Relaxed crystal structures

Mg2PN3 (Cmc21), relaxed in r2SCANh:
{"group": "Cmc2_1", "cell": {"a": 9.706, "b": 5.642, "c": 4.692}, "sites": [["Mg", "8b", 0.1634, 0.1661, 0], ["P", "4a", 0, 0.3382, 0.477], ["N", "4a", 0, 0.3904, 0.1227], ["N", "8b", 0.1404, 0.197, 0.5487]]}

Mg2VN3 (Cmc21), relaxed in r2SCANh:
{"group": "Cmc2_1", "cell": {"a": 9.817, "b": 5.774, "c": 5.041}, "sites": [["Mg", "8b", 0.1647, 0.1662, 0], ["V", "4a", 0, 0.336, 0.4946], ["N", "4a", 0, 0.3647, 0.1306], ["N", "8b", 0.1481, 0.1841, 0.5823]]}

Mg2VN3 (Cmc21), relaxed in PBEsol:
{"group": "Cmc2_1", "cell": {"a": 9.89, "b": 5.813, "c": 4.979}, "sites": [["Mg", "8b", 0.165, 0.1663, 0], ["V", "4a", 0, 0.3364, 0.4899], ["N", "4a", 0, 0.3651, 0.1221], ["N", "8b", 0.1483, 0.1837, 0.5747]]}
